Relaxed structures: amorphous SiO2/HfO2 with an oxide layer of 75% Zr and 25% Li

Each slab has the added oxide between SiO2 below and HfO2 above. Learned potentials melted, quenched and relaxed it. DFT then relaxed only its middle, for up to 12 steps.

A slab (Hf24Li2O109Si24Zr6), relaxed in r2SCAN:
165
Lattice="10.5 0 0 0 10.5 0 0 0 29" pbc="T T F"
O 7.487 4.775 5.456
O 4.785 4.361 5.565
O 6.222 2.207 5.728
O 2.153 3.563 5.925
O 9.976 4.324 5.889
O 9.567 6.902 5.921
Si 6.265 3.812 6.014
O 1.538 8.068 6.141
O 0.274 1.742 6.215
Si 8.825 5.439 6.218
O 9.984 9.557 6.31
O 6.051 10.086 6.288
O 8.296 1.01 6.381
Si 3.409 4.463 6.448
Si 0.625 3.317 6.459
O 2.889 5.972 6.47
O 4.306 8.141 6.545
Si 6.728 1.001 6.712
Si 10.488 8.053 6.659
Si 9.77 0.587 6.802
Si 2.859 7.511 6.909
Si 5.507 8.925 7.291
O 6.395 3.799 7.634
O 8.242 5.737 7.705
O 6.797 7.999 7.729
O 0.604 3.731 8.013
O 3.838 4.085 7.982
O 6.477 1.127 8.339
O 0.049 7.833 8.31
O 9.853 0.628 8.409
Si 7.15 6.618 8.522
O 2.609 7.785 8.493
Si 5.287 4.387 8.644
O 4.895 9.647 8.609
O 5.663 5.964 8.71
O 1.587 9.941 8.948
Si 1.328 8.36 9.162
Si 5.529 0.391 9.458
Si 0.545 0.511 9.512
Si 0.505 3.34 9.593
O 1.296 1.922 9.717
O 7.545 6.385 10.099
O 4.485 1.414 10.201
O 5.727 4.102 10.181
O 9.595 3.006 10.353
O 1.141 4.514 10.494
O 1.376 7.787 10.628
O 6.436 10.225 10.604
O 0.085 10.356 10.9
Si 6.687 5.238 10.953
O 3.363 3.639 11.377
Si 3.937 2.101 11.6
O 7.761 4.265 11.63
O 7.966 1.516 11.724
Si 8.666 2.962 11.696
Si 7.334 0.026 11.899
Si 2.031 4.442 11.851
O 8.503 9.394 11.939
O 5.939 5.961 12.185
Si 1.65 7.544 12.181
Si 10.066 9.572 12.209
O 2.72 1.214 12.256
O 2.04 5.975 12.418
O 5.075 2.236 12.747
O 0.202 8.138 12.729
O 2.823 8.367 12.89
O 1.454 3.621 13.133
O 9.318 3.181 13.196
O 6.546 10.324 13.269
O 10.463 0.079 13.425
Zr 1.538 1.759 13.754
Zr 5.974 5.905 14.143
O 8.918 5.717 14.258
O 7.063 4.007 14.519
Si 8.724 4.041 14.487
O 4.519 4.689 14.512
O 5.442 7.826 14.473
Zr 5.258 2.728 14.662
O 8.523 8.585 14.746
Zr 3.406 8.488 14.8
O 3.146 2.089 15.025
Li 2.782 5.143 15.147
Zr 6.41 9.674 15.117
Si 8.711 7.024 15.246
O 0.54 1.19 15.448
Hf 10.337 9.718 15.367
O 6.577 1.345 15.458
O 1.615 9.097 15.496
O 4.472 10.011 15.451
O 9.459 3.443 15.777
O 7.244 6.647 15.922
O 3.199 6.848 15.969
O 9.959 7.205 16.241
O 4.973 2.844 16.826
Hf 3.077 1.954 17.105
Zr 10.252 2.039 17.134
O 9.6 10.396 17.111
O 1.575 3.333 17.175
O 7.023 9.957 17.161
Hf 6.433 1.44 17.489
O 4.964 5.427 17.622
O 1.578 0.794 17.826
O 8.315 2.095 17.948
O 8.423 5.179 17.872
Hf 6.755 6.47 17.938
Hf 3.335 6.774 17.932
O 4.591 0.642 18.002
O 1.419 5.919 17.957
Hf 10.011 6.677 18.21
O 5.26 7.818 18.343
O 8.136 7.766 18.582
O 2.887 8.572 18.639
Hf 8.537 9.731 18.803
O 0.017 8.448 18.852
O 3.268 2.979 19.044
O 10.3 3.035 19.039
Hf 1.461 4.204 19.103
O 6.348 2.82 19.221
Hf 4.906 4.209 19.202
Hf 4.785 9.544 19.21
Hf 1.37 9.896 19.229
Hf 8.366 3.753 19.264
O 6.668 10.473 19.637
Li 4.379 1.649 19.72
O 6.629 5.389 19.714
O 3.241 5.504 19.69
O 10.062 0.275 19.761
O 10.165 5.392 19.782
O 3.183 0.203 19.896
O 1.393 4.19 21.375
O 4.895 4.187 21.373
O 8.39 4.189 21.372
O 1.397 9.44 21.379
O 4.89 9.438 21.373
O 8.392 9.438 21.376
O 1.392 1.467 21.571
O 4.891 1.466 21.572
O 8.392 1.465 21.569
O 1.393 6.718 21.57
O 4.893 6.715 21.567
O 8.393 6.717 21.57
Hf 3.141 0.353 21.861
Hf 6.64 0.353 21.858
Hf 10.142 0.354 21.86
Hf 3.142 5.603 21.856
Hf 6.642 5.603 21.856
Hf 10.142 5.605 21.857
Hf 1.392 2.941 22.96
Hf 4.892 2.941 22.96
Hf 8.391 2.941 22.957
Hf 1.394 8.189 22.962
Hf 4.893 8.19 22.958
Hf 8.393 8.19 22.961
O 3.143 4.235 23.331
O 6.642 4.237 23.334
O 10.139 4.237 23.331
O 3.146 9.485 23.337
O 6.64 9.486 23.332
O 10.141 9.486 23.335
O 3.14 1.794 23.386
O 6.642 1.795 23.382
O 10.141 1.796 23.384
O 3.144 7.042 23.382
O 6.643 7.044 23.382
O 10.143 7.044 23.384

A slab (Hf24Li2O109Si24Zr6), relaxed in r2SCAN:
165
Lattice="10.5 0 0 0 10.5 0 0 0 29" pbc="T T F"
O 8.751 1.072 5.403
O 0.899 1.515 5.52
O 9.747 3.645 5.611
O 7.981 8.925 5.681
O 6.188 0.344 5.881
O 3.649 1.097 5.935
O 9.071 6.394 5.887
Si 9.928 2.061 5.991
Si 7.746 10.481 6.12
O 7.373 4.471 6.26
Si 8.949 4.845 6.392
Si 2.13 1.106 6.518
Si 8.864 7.868 6.562
O 10.311 8.581 6.641
Si 5.07 1.144 6.733
O 5.533 2.681 6.899
O 1.906 10.106 7.095
Si 6.373 3.944 7.41
O 9.815 1.931 7.62
O 8.029 0.079 7.726
O 2.064 2.247 7.652
O 5.334 5.141 7.751
Si 0.784 9.171 7.778
O 9.45 4.824 7.949
O 8.181 7.773 8.047
O 4.922 0.519 8.233
O 1.421 7.861 8.464
Si 9.256 0.728 8.559
O 7.304 3.575 8.704
O 10.433 10.126 8.79
O 3.167 4.187 8.9
Si 4.35 5.271 9.019
Si 2.384 2.801 9.115
O 3.718 6.763 9.099
Si 8.496 4.541 9.229
Si 7.94 7.529 9.645
Si 2.302 7.328 9.7
Si 4.686 0.872 9.794
O 3.319 1.716 9.883
O 8.014 5.907 9.899
O 1.026 2.768 10.005
O 6.362 7.912 9.979
O 9.144 1.303 10.084
O 5.324 5.101 10.291
O 9.298 3.884 10.455
O 1.658 6.083 10.546
O 4.719 9.94 10.505
O 5.779 1.739 10.637
O 9.011 8.199 10.57
Si 10.109 2.507 10.755
O 2.408 8.539 10.79
Si 5.646 8.776 11.136
Li 8.802 9.824 11.213
Li 9.598 5.624 11.569
Si 5.214 5.061 11.892
O 6.883 9.357 12.021
O 3.597 5.029 12.119
Si 2.086 5.656 12.088
Si 5.639 2.124 12.222
O 4.548 8.103 12.158
O 10.159 2.254 12.332
Si 2.94 8.37 12.329
O 5.889 3.697 12.394
O 0.876 4.768 12.6
O 6.219 6.099 12.678
O 4.158 1.854 12.835
O 2.229 7.042 12.937
O 6.747 1.39 13.132
O 8.633 4.812 13.101
O 2.517 9.562 13.33
Si 7.413 5.671 13.738
Zr 6.962 10.089 13.846
Zr 10.149 3.606 13.877
O 8.118 7.005 14.419
Zr 3.485 2.45 14.606
O 1.548 3.157 14.748
O 8.703 10.03 14.705
O 3.558 4.83 14.82
Si 2.226 9.882 14.91
O 6.804 4.885 15.009
O 5.607 9.397 15.028
O 0.021 5.328 15.246
O 0.708 10.424 15.182
O 3.14 0.649 15.319
O 5.44 2.665 15.483
O 9.46 2.784 15.662
O 2.5 8.554 15.813
Si 9.824 9.892 15.844
Hf 1.846 4.733 16.038
Zr 5.103 4.918 16.038
Zr 9.177 6.654 16.06
O 10.154 8.343 16.206
O 5.467 6.81 16.397
O 3.34 3.231 16.704
Hf 5.892 8.636 16.797
O 9.319 0.22 17.205
O 7.787 8.051 17.189
O 6.608 0.167 17.288
Zr 5.864 2.032 17.258
O 3.421 5.71 17.397
Hf 9.768 2.35 17.506
O 0.902 6.241 17.502
Hf 2.486 7.64 17.543
O 0.967 3.671 17.608
O 8.177 5.652 17.754
O 4.195 1.11 17.921
O 0.945 1.153 17.887
O 7.739 2.505 18.117
O 4.214 8.703 18.057
Hf 2.537 2.262 18.243
O 5.624 4.023 18.175
O 1.58 8.767 18.789
Hf 7.82 0.102 19.006
Hf 7.688 4.384 19.134
Hf 7.933 7.496 19.087
O 9.612 3.799 19.193
Hf 0.711 5.117 19.195
Hf 4.175 5.19 19.25
O 6.469 8.98 19.277
O 9.212 9.069 19.343
Hf 0.494 10.237 19.294
Hf 4.514 10.232 19.329
O 2.735 3.8 19.506
O 9.473 1.133 19.738
O 6.228 6.114 19.705
O 2.573 6.384 19.729
O 2.609 0.754 19.79
O 6.063 1.05 19.753
O 9.576 6.358 19.787
O 0.822 5.061 21.383
O 4.314 5.053 21.381
O 7.815 5.054 21.378
O 0.815 10.31 21.378
O 4.316 10.305 21.376
O 7.82 10.304 21.377
O 0.817 2.338 21.569
O 4.317 2.331 21.573
O 7.819 2.331 21.572
O 0.819 7.586 21.572
O 4.317 7.58 21.575
O 7.819 7.58 21.573
Hf 2.565 1.22 21.859
Hf 6.067 1.218 21.86
Hf 9.569 1.218 21.862
Hf 2.567 6.468 21.867
Hf 6.067 6.467 21.864
Hf 9.569 6.469 21.863
Hf 0.818 3.804 22.964
Hf 4.317 3.802 22.964
Hf 7.818 3.802 22.962
Hf 0.819 9.056 22.962
Hf 4.318 9.054 22.961
Hf 7.819 9.053 22.962
O 2.568 5.097 23.343
O 6.066 5.095 23.336
O 9.565 5.096 23.334
O 2.566 10.348 23.331
O 6.067 10.346 23.333
O 9.566 10.347 23.337
O 2.566 2.654 23.388
O 6.068 2.654 23.387
O 9.569 2.655 23.39
O 2.568 7.908 23.391
O 6.068 7.905 23.387
O 9.569 7.905 23.39

A slab (Hf24Li2O109Si24Zr6), relaxed in r2SCAN:
165
Lattice="10.5 0 0 0 10.5 0 0 0 29" pbc="T T F"
O 8.5 3.417 5.014
O 6.526 1.433 5.533
Si 7.221 2.867 5.934
O 3.839 0.305 6.102
O 5.876 3.805 6.147
Si 9.366 3.855 6.404
Si 5.399 0.698 6.499
O 0.466 3.497 6.624
O 9.153 5.465 6.556
O 6.089 9.77 6.767
O 1.533 9.385 6.953
Si 2.679 0.043 7.25
O 3.312 3.668 7.247
O 8.234 2.994 7.286
O 7.688 7.738 7.344
O 1.906 1.447 7.482
Si 1.785 3.06 7.549
Si 4.943 3.433 7.457
O 5.182 1.82 7.689
Si 8.811 6.591 7.677
O 10.291 7.312 7.869
Si 6.584 8.789 7.934
Si 1.046 8.331 8.132
O 5.672 4.279 8.637
O 2.461 7.602 8.576
O 5.242 8.067 8.557
O 3.459 9.999 8.596
O 8.081 5.749 8.874
O 1.367 3.552 9.045
O 7.314 9.8 8.983
Si 3.756 8.474 9.128
O 0.505 9.265 9.346
Si 7.017 4.721 9.603
O 7.724 3.329 10.07
Si 1.91 3.676 10.554
Si 7.567 9.831 10.56
O 3.037 2.484 10.652
O 3.81 8.494 10.746
Si 10.378 8.636 10.723
O 7.985 0.85 10.832
O 0.162 7.065 10.828
O 8.774 8.839 10.892
O 2.394 5.175 10.996
Si 7.246 2.228 11.135
O 6.769 5.408 11.123
O 5.633 2.209 11.153
O 6.211 9.478 11.361
O 0.619 3.538 11.525
Si 4.135 1.968 11.712
Si 4.676 9.378 11.864
O 0.566 9.485 11.937
O 4.033 0.367 12.009
Zr 0.704 5.626 12.149
Li 3.364 6.992 12.077
O 9.168 5.359 12.524
Si 7.593 5.683 12.555
O 7.741 2.434 12.68
Li 0.258 2.638 13.045
O 3.888 2.891 13.03
O 1.685 7.342 13.006
O 4.543 8.394 13.122
O 7.166 7.104 13.183
Si 1.081 8.811 13.309
O 1.722 4.574 13.778
O 7.061 4.641 13.831
O 2.09 9.862 14.023
Si 7.466 3.085 14.098
Si 2.753 3.391 14.117
O 1.771 2.034 14.229
O 10.288 8.729 14.339
Zr 6.038 8.015 14.541
O 6.182 10.047 14.49
O 8.877 2.845 14.943
Si 2.124 0.629 15.017
O 4.9 6.245 14.95
O 6.239 2.578 15.051
O 9.593 6.397 15.272
O 3.648 3.736 15.422
O 3.613 0.772 15.603
Si 10.459 7.717 15.586
O 1.493 7.317 15.706
Zr 5.599 0.769 15.796
Hf 5.366 4.56 15.984
O 0.877 0.473 16.091
Zr 9.393 4.67 16.055
Zr 3.326 6.839 16.246
O 7.356 8.081 16.176
O 4.546 8.499 16.374
O 0.418 3.363 16.466
O 7.903 0.423 16.593
Zr 9.671 1.443 16.551
O 7.464 4.49 16.596
O 10.052 8.404 17.039
O 4.374 5.577 17.338
Hf 8.088 9.07 17.595
O 5.366 0.495 17.836
O 1.978 5.463 17.896
O 5.534 3.397 17.989
O 2.606 7.961 18.027
O 9.659 5.221 18.072
O 9.297 2.675 18.186
O 9.818 0.112 18.291
Hf 4.271 9.165 18.276
O 2.594 10.486 18.299
Hf 0.939 3.812 18.376
O 2.841 2.927 18.506
Hf 0.962 9.232 18.483
Hf 7.474 4.054 18.609
O 6.465 5.74 18.818
O 6.315 8.944 18.753
Si 4.292 3.474 19.057
O 8.4 7.675 19.278
Hf 2.622 6.383 19.51
Hf 6.115 0.735 19.703
O 0.799 2.198 19.738
O 7.453 2.259 19.688
O 4.396 7.497 19.659
O 0.825 7.551 19.657
Hf 9.726 6.292 19.822
Hf 2.605 1.219 19.881
Hf 9.384 1.374 19.864
Hf 6.375 7.263 19.909
O 4.554 2.148 20.02
O 4.066 4.763 20.034
O 0.933 4.995 20.181
O 0.995 10.23 20.244
O 4.357 10.189 20.22
O 7.954 10.371 20.217
O 8.255 4.91 20.29
O 2.677 3.256 21.826
O 6.173 3.26 21.829
O 9.68 3.263 21.825
O 2.679 8.507 21.817
O 6.178 8.511 21.822
O 9.678 8.513 21.825
O 2.679 0.534 22.02
O 6.18 0.539 22.014
O 9.68 0.539 22.012
O 2.678 5.781 22.013
O 6.179 5.786 22.016
O 9.677 5.79 22.023
Hf 0.925 4.671 22.308
Hf 4.428 4.667 22.307
Hf 7.929 4.673 22.31
Hf 0.928 9.921 22.303
Hf 4.43 9.921 22.304
Hf 7.929 9.922 22.304
Hf 2.679 2.005 23.41
Hf 6.179 2.004 23.41
Hf 9.68 2.006 23.406
Hf 2.679 7.255 23.401
Hf 6.179 7.257 23.405
Hf 9.679 7.26 23.41
O 0.927 0.856 23.832
O 4.431 0.858 23.831
O 7.93 0.857 23.832
O 0.925 3.298 23.782
O 4.424 3.3 23.786
O 7.93 3.298 23.78
O 0.931 6.109 23.834
O 4.428 6.108 23.827
O 7.926 6.11 23.838
O 4.428 8.55 23.775
O 0.931 8.55 23.776
O 7.928 8.552 23.778

A slab (Hf24Li2O109Si24Zr6), relaxed in r2SCAN:
165
Lattice="10.5 0 0 0 10.5 0 0 0 29" pbc="T T F"
O 1.021 2.878 5.402
O 8.848 3.365 5.382
O 9.662 0.844 5.533
O 8.934 8.699 5.53
O 3.728 3.622 5.568
O 1.872 5.429 5.589
O 8.555 5.945 5.612
O 5.6 1.878 5.87
Si 10.038 2.383 5.922
O 6.349 4.383 5.864
Si 2.183 3.877 5.998
Si 7.954 4.515 6.128
O 3.03 7.819 6.216
Si 5.149 3.364 6.316
Si 9.135 7.288 6.331
Si 8.817 10.15 6.264
O 4.617 9.996 6.385
O 7.244 10.468 6.381
Si 1.817 6.752 6.544
O 0.26 7.228 6.509
Si 5.798 0.552 6.761
Si 4.233 8.568 7.051
O 5.679 7.827 7.246
O 10.024 2.492 7.55
O 2.139 3.711 7.619
O 8.171 4.303 7.744
O 8.223 7.359 7.69
O 9.385 9.998 7.766
O 4.959 3.397 7.944
O 2.187 6.271 8.056
O 5.723 0.973 8.343
Si 6.803 7.678 8.415
Si 9.48 3.697 8.492
O 0.044 4.913 8.595
O 3.749 8.803 8.565
O 1.15 9.013 8.563
Si 1.66 4.864 8.651
O 6.994 9.223 9.016
Si 10.202 9.527 9.047
Si 5.317 2.304 9.142
Si 2.45 8.775 9.532
O 6.146 7.191 9.848
O 10.412 0.45 9.927
O 8.861 3.281 9.857
O 4.059 1.762 10.026
O 2.381 4.49 10.033
O 9.552 8.497 10.167
O 6.446 2.632 10.264
Si 6.292 8.795 10.415
O 2.579 10.128 10.401
O 2.366 7.524 10.567
Si 3.92 0.377 10.863
O 5.113 9.789 10.852
Si 7.856 2.904 11.043
O 0.495 3.027 10.964
Si 10.379 1.492 11.164
Si 1.687 4.05 11.428
O 8.775 1.613 11.617
O 7.305 8.77 11.645
Si 8.884 8.34 11.675
O 1.433 5.511 12.111
Si 2.225 6.979 12.109
O 7.737 4.026 12.152
O 3.653 0.789 12.409
O 0.898 1.01 12.359
O 9.014 6.889 12.406
O 2.551 3.15 12.457
O 9.438 9.354 12.799
Si 2.322 1.599 12.902
Li 8.276 0.363 13.024
O 3.567 6.989 13.016
O 1.347 8.014 13.003
Zr 8.079 5.359 13.651
O 6.476 1.456 13.829
Li 4.657 1.196 14.223
Zr 10.223 8.026 14.237
O 2.36 1.349 14.468
O 9.364 1.292 14.488
O 6.329 5.421 14.464
O 9.083 4.022 14.775
Hf 2.891 7.659 14.841
O 9.156 6.526 15.079
Zr 7.621 1.907 15.222
O 1.194 6.619 15.212
O 0.343 9.514 15.3
Zr 0.576 0.977 15.357
O 0.957 3.18 15.841
O 3.885 3.386 15.753
Hf 0.041 5 15.834
O 3.199 9.409 15.752
Hf 5.201 4.755 15.965
O 3.892 6.44 15.983
O 7.376 0.266 16.343
O 6.853 3.394 16.521
Hf 2.488 2.943 17.177
O 1.414 1.059 17.258
O 1.877 4.936 17.585
O 9.77 4.723 17.659
O 9.712 8.757 17.73
Zr 2.958 9.933 17.71
O 3.923 1.41 17.806
O 9.223 1.573 17.815
O 1.836 8.194 17.777
O 4.628 5.042 17.886
O 4.361 8.349 17.962
Zr 8.207 10.038 17.963
Hf 8.207 3.378 18.121
Hf 3.065 6.595 18.141
O 7.27 8.084 18.246
O 7.379 5.318 18.357
Si 7.775 6.748 19.028
O 1.435 2.961 19.131
O 6.536 10.404 19.159
Hf 0.225 1.291 19.288
O 6.633 2.968 19.285
Hf 0.484 4.747 19.33
Hf 0.367 8.412 19.261
Hf 5.139 1.475 19.413
O 1.436 10.171 19.363
O 1.373 6.541 19.538
Hf 5.559 8.569 19.478
Hf 5.606 4.832 19.56
O 9.246 6.76 19.721
O 9.411 3.293 19.841
O 9.357 10.247 19.837
O 4.204 3.253 19.932
O 4.103 6.591 19.88
O 4.121 10.166 19.856
O 6.59 6.731 20.14
O 0.01 1.444 21.509
O 5.263 1.447 21.528
O 0.011 4.939 21.512
O 5.261 4.946 21.527
O 0.011 8.445 21.51
O 5.263 8.441 21.527
O 2.735 1.443 21.715
O 7.982 1.44 21.712
O 2.736 4.94 21.718
O 7.981 4.942 21.706
O 2.737 8.445 21.717
O 7.982 8.44 21.703
Hf 3.853 3.191 22.014
Hf 9.1 3.192 21.99
Hf 3.854 6.693 22.011
Hf 9.101 6.691 21.99
Hf 3.851 10.194 22.01
Hf 9.099 10.191 21.989
Hf 1.258 1.441 23.098
Hf 6.518 1.439 23.11
Hf 1.262 4.938 23.1
Hf 6.518 4.941 23.107
Hf 1.262 8.442 23.098
Hf 6.52 8.438 23.105
O 2.41 3.189 23.535
O 5.224 3.195 23.487
O 7.666 3.192 23.523
O 10.468 3.191 23.465
O 2.409 6.691 23.527
O 5.222 6.693 23.487
O 7.667 6.691 23.521
O 10.469 6.692 23.465
O 2.408 10.192 23.531
O 5.222 10.194 23.482
O 7.666 10.185 23.523
O 10.466 10.197 23.464

A slab (Hf24Li2O109Si24Zr6), relaxed in r2SCAN:
165
Lattice="10.5 0 0 0 10.5 0 0 0 29" pbc="T T F"
O 0.058 4.29 5.237
O 0.013 8.662 5.229
O 9.067 2.102 5.346
O 8.322 10.027 5.308
O 1.52 6.485 5.48
O 8.272 7.332 5.503
O 6.614 1.457 5.627
O 2.605 4.09 5.602
O 2.578 8.879 5.569
O 8.034 4.657 5.7
Si 9.26 3.594 5.906
Si 9.034 8.709 5.879
Si 8.101 0.973 5.982
Si 1.323 4.971 5.977
Si 1.286 8.006 5.958
O 4.821 10.1 5.992
O 4.25 2.17 6.086
O 4.728 7.453 6.123
O 4.949 4.838 6.425
Si 3.943 8.838 6.419
Si 5.319 1.043 6.482
Si 3.852 3.66 6.515
Si 8.076 6.075 6.506
Si 5.199 6.271 7.129
O 6.773 6.34 7.39
O 9.481 3.463 7.523
O 9.126 8.83 7.503
O 8.233 0.871 7.605
O 1.112 4.947 7.605
O 9.29 6.03 7.588
O 1.049 8.034 7.57
O 3.565 8.89 7.998
O 5.707 0.946 8.073
O 3.523 3.583 8.075
Si 10.117 4.784 8.227
Si 10.39 8.672 8.506
O 4.507 6.543 8.577
Si 7.152 0.854 8.824
O 1.491 1.993 8.852
Si 3.688 7.77 9.195
O 0.346 10.127 9.17
Si 2.835 2.909 9.375
O 7.032 9.861 9.481
O 0.038 5.275 9.696
O 9.898 7.789 9.773
Si 0.663 1.061 9.889
O 2.371 7.021 9.864
O 7.305 1.944 9.999
O 9.839 1.95 10.218
O 2.347 4.277 10.214
O 8.355 4.356 10.222
O 3.779 2.067 10.276
Si 1.559 5.652 10.295
O 4.651 8.53 10.255
O 7.051 7.424 10.421
Si 6.254 8.813 10.446
Zr 8.729 6.384 10.627
Si 8.535 2.805 10.679
O 1.452 0.861 11.346
Li 4.846 1.13 11.255
O 0.862 5.902 11.746
O 6.181 9.648 11.855
O 8.53 2.752 12.302
O 8.591 6.582 12.573
Si 2.23 1.123 12.749
O 3.857 1.212 12.948
O 1.963 7.705 13.103
Si 1.31 6.214 13.253
Si 6.657 9.862 13.366
O 1.632 2.471 13.506
O 6.689 0.993 13.61
O 2.399 5.09 13.658
O 8.011 9.108 13.704
O 1.854 10.328 13.694
Hf 8.189 2.442 14.193
Si 1.665 8.821 14.211
O 0.108 6.286 14.304
Zr 8.908 7.38 14.287
Si 2.27 3.659 14.427
O 5.451 9.454 14.396
Zr 4.958 1.734 14.641
O 0.095 8.861 14.712
O 3.824 3.35 14.821
O 6.488 3.304 14.801
O 8.942 3.853 15.345
O 2.625 8.394 15.473
O 8.703 1.001 15.584
O 7.477 6.548 15.633
O 1.549 3.962 15.827
O 3.625 0.515 15.91
Li 4.201 4.928 15.933
Hf 4.345 9.247 15.993
Zr 10.261 10.277 16.19
Hf 7.424 4.521 16.341
O 5.883 1.371 16.513
O 8.456 9.101 16.566
O 1.066 1.129 16.66
Hf 7.466 0.35 17.219
O 5.482 4.515 17.238
O 6.05 9.255 17.251
O 3.303 5.955 17.5
Hf 7.483 7.554 17.511
O 0.713 9.026 17.59
O 3.223 2.692 17.72
Hf 1.858 4.328 17.73
Hf 2.617 0.723 17.819
O 7.584 2.679 17.765
O 8.216 5.636 17.878
O 0.735 6.088 17.889
O 3.527 9.162 17.955
O 9.37 0.498 18.221
Zr 5.298 2.609 18.191
Zr 2.11 7.543 18.253
O 0.133 3.752 18.574
O 5.852 7.319 18.821
O 8.933 7.879 18.826
O 4.432 0.861 18.901
Hf 9.153 2.572 18.989
Hf 4.626 5.629 19.186
O 6.893 0.197 19.302
Hf 9.713 5.913 19.295
Hf 5.227 9.455 19.321
Hf 10.272 9.419 19.384
O 1.551 0.136 19.531
O 5.667 3.857 19.699
O 2.873 4.444 19.656
O 3.268 7.092 19.944
O 0.775 7.699 19.87
O 8.46 4.197 20.012
O 8.898 1.606 20.711
O 0.949 2.211 20.94
O 3.958 9.792 20.897
O 0.593 5.396 20.986
O 8.914 6.52 21.086
O 9.086 9.351 21.142
O 5.497 5.734 21.202
O 6.401 9.108 21.284
Hf 2.005 3.903 21.448
Hf 2.29 0.558 21.483
Hf 6.989 4.216 21.469
Hf 7.431 0.454 21.551
O 6.294 2.294 21.624
Hf 1.896 7.165 21.705
O 1.438 9.134 21.82
O 3.317 2.454 21.975
Hf 7.568 7.638 22.231
Hf 9.988 2.139 22.394
O 8.622 3.634 22.515
O 2.933 5.36 22.454
Hf 9.777 5.447 22.611
Hf 4.776 9.274 22.686
O 7.499 5.71 22.917
O 3.48 7.688 22.913
Hf 10.161 9.418 22.852
O 0.809 0.69 23.004
O 0.584 3.828 23.037
Hf 4.787 5.947 23.017
O 8.811 0.596 23.059
Hf 4.903 2.045 23.057
O 0.36 7.107 23.097
O 3.581 0.336 23.216
O 6.095 0.355 23.177
O 5.234 3.995 23.532
O 5.865 7.66 23.45
O 8.627 8.396 23.624
